Relaxed structures: Fm-3m ZrN(100) on Cmcm NiB(010)

4 cells of ZrN(100) on 5 of NiB(010), with [01-1] along [201]; the film is strained by +2.1% and +0.4% in the plane and −0.2% along its normal. The learned potential PET-MAD placed the film on the substrate, for up to three pairs of terminations. DFT then relaxed up to 6 Å on each side of the interface, with the rest of the substrate held and the rest of the film rigid, and the same atoms of each slab alone.

The interface (30 B, 24 N, 30 Ni and 24 Zr atoms), relaxed in r2SCAN+rVV10:
108
Lattice="-5.8159 2.959 0 -2.9079 -5.918 0 0 0 38.4" pbc="T T F"
Ni -2.906 -5.177 7.617
Ni -5.814 -2.218 7.617
Ni -2.906 -2.218 7.617
Ni -5.814 0.741 7.617
Ni -2.906 0.741 7.617
B -7.269 -3.698 8.027
B -4.362 -3.698 8.027
B -7.269 -0.739 8.027
B -4.362 -0.739 8.027
B -1.453 -0.739 8.027
B -4.361 -5.177 9.055
B -7.269 -2.218 9.055
B -4.361 -2.218 9.055
B -1.453 -2.218 9.055
B -4.361 0.741 9.055
Ni -5.817 -3.698 9.664
Ni -2.91 -3.698 9.664
Ni -5.817 -0.739 9.664
Ni -2.91 -0.739 9.664
Ni -5.817 2.22 9.664
Ni -7.272 -2.219 11.152
Ni -4.364 -2.219 11.152
Ni -1.456 -2.219 11.152
Ni -4.364 0.74 11.152
Ni -1.456 0.74 11.152
B -5.816 -3.699 11.714
B -2.908 -3.699 11.714
B -5.816 -0.74 11.714
B -2.908 -0.74 11.714
B -5.816 2.219 11.714
B -2.915 -5.176 12.719
B -5.817 -2.219 12.718
B -2.904 -2.221 12.72
B -5.825 0.737 12.711
B -2.902 0.742 12.71
Ni -7.277 -3.693 13.286
Ni -4.349 -3.687 13.303
Ni -7.285 -0.751 13.304
Ni -4.356 -0.746 13.286
Ni -1.455 -0.74 13.296
Ni -2.93 -5.161 14.81
Ni -5.817 -2.219 14.781
Ni -2.89 -2.237 14.811
Ni -5.836 0.731 14.756
Ni -2.891 0.748 14.755
B -7.285 -3.69 15.321
B -4.35 -0.749 15.322
B -1.457 -0.74 15.43
B -4.316 -3.694 15.451
B -7.324 -0.744 15.452
B -4.362 0.74 16.326
B -7.301 -2.229 16.418
B -4.339 -2.208 16.421
B -1.441 -2.23 16.462
B -1.473 0.749 16.461
Ni -5.864 -3.693 16.808
Ni -5.774 -0.743 16.808
Ni -2.969 -0.697 16.83
Ni -5.76 2.176 16.826
Ni -2.919 -3.697 17.149
Zr -6.591 0.139 19.248
Zr -5.098 -4.586 19.251
N -2.934 -3.703 19.325
Zr -7.906 -2.926 19.274
Zr -3.782 -1.52 19.27
N -5.846 -2.224 19.468
N -1.483 -0.744 19.476
N -4.389 0.736 19.498
N -5.116 -4.451 21.545
N -6.573 0.004 21.545
Zr -2.936 -3.702 21.627
N -8.022 -2.961 21.552
Zr -5.844 -2.223 21.643
N -3.668 -1.486 21.551
Zr -1.484 -0.744 21.642
Zr -4.391 0.735 21.639
Zr -5.118 -4.443 23.913
N -2.937 -3.703 23.913
Zr -8.025 -2.963 23.913
N -5.845 -2.224 23.913
Zr -3.664 -1.484 23.913
N -1.483 -0.744 23.913
Zr -6.572 -0.004 23.913
N -4.391 0.735 23.913
N -5.118 -4.443 26.198
Zr -2.937 -3.703 26.198
N -8.025 -2.963 26.198
Zr -5.845 -2.224 26.198
N -3.664 -1.484 26.198
Zr -1.483 -0.744 26.198
N -6.572 -0.004 26.198
Zr -4.391 0.735 26.198
Zr -5.118 -4.443 28.466
N -2.935 -3.705 28.5
Zr -8.026 -2.963 28.466
N -5.843 -2.225 28.5
Zr -3.664 -1.484 28.466
N -1.481 -0.746 28.5
Zr -6.572 -0.004 28.466
N -4.389 0.734 28.5
Zr -2.936 -3.703 30.642
Zr -5.844 -2.224 30.642
Zr -1.482 -0.744 30.642
Zr -4.39 0.735 30.642
N -5.115 -4.444 30.831
N -8.023 -2.964 30.831
N -3.661 -1.485 30.831
N -6.569 -0.005 30.831

The strained slab of Fm-3m ZrN(100) alone (24 N and 24 Zr atoms), relaxed in r2SCAN+rVV10:
48
Lattice="-5.8159 2.959 0 -2.9079 -5.918 0 0 0 25.6" pbc="T T F"
N -2.945 -3.702 7.062
N -5.853 -2.223 7.062
N -1.491 -0.743 7.062
N -4.399 0.736 7.062
Zr -5.126 -4.442 7.224
Zr -8.034 -2.963 7.224
Zr -3.672 -1.483 7.224
Zr -6.58 -0.003 7.224
N -5.126 -4.441 9.362
Zr -2.945 -3.702 9.41
N -8.034 -2.962 9.362
Zr -5.853 -2.222 9.41
N -3.672 -1.483 9.362
Zr -1.491 -0.743 9.41
N -6.58 -0.003 9.362
Zr -4.399 0.737 9.41
Zr -5.126 -4.441 11.657
N -2.945 -3.702 11.657
Zr -8.034 -2.962 11.657
N -5.853 -2.222 11.657
Zr -3.672 -1.482 11.657
N -1.491 -0.743 11.657
Zr -6.58 -0.003 11.657
N -4.399 0.737 11.657
N -5.126 -4.441 13.943
Zr -2.945 -3.702 13.943
N -8.034 -2.962 13.943
Zr -5.853 -2.222 13.943
N -3.672 -1.482 13.943
Zr -1.491 -0.743 13.943
N -6.58 -0.003 13.943
Zr -4.399 0.737 13.943
Zr -5.127 -4.441 16.211
N -2.944 -3.703 16.245
Zr -8.035 -2.962 16.211
N -5.852 -2.224 16.245
Zr -3.673 -1.482 16.211
N -1.49 -0.744 16.245
Zr -6.581 -0.003 16.211
N -4.398 0.735 16.245
Zr -2.945 -3.702 18.387
Zr -5.853 -2.222 18.387
Zr -1.491 -0.743 18.387
Zr -4.399 0.737 18.387
N -5.124 -4.442 18.576
N -8.032 -2.963 18.576
N -3.67 -1.483 18.576
N -6.578 -0.004 18.576
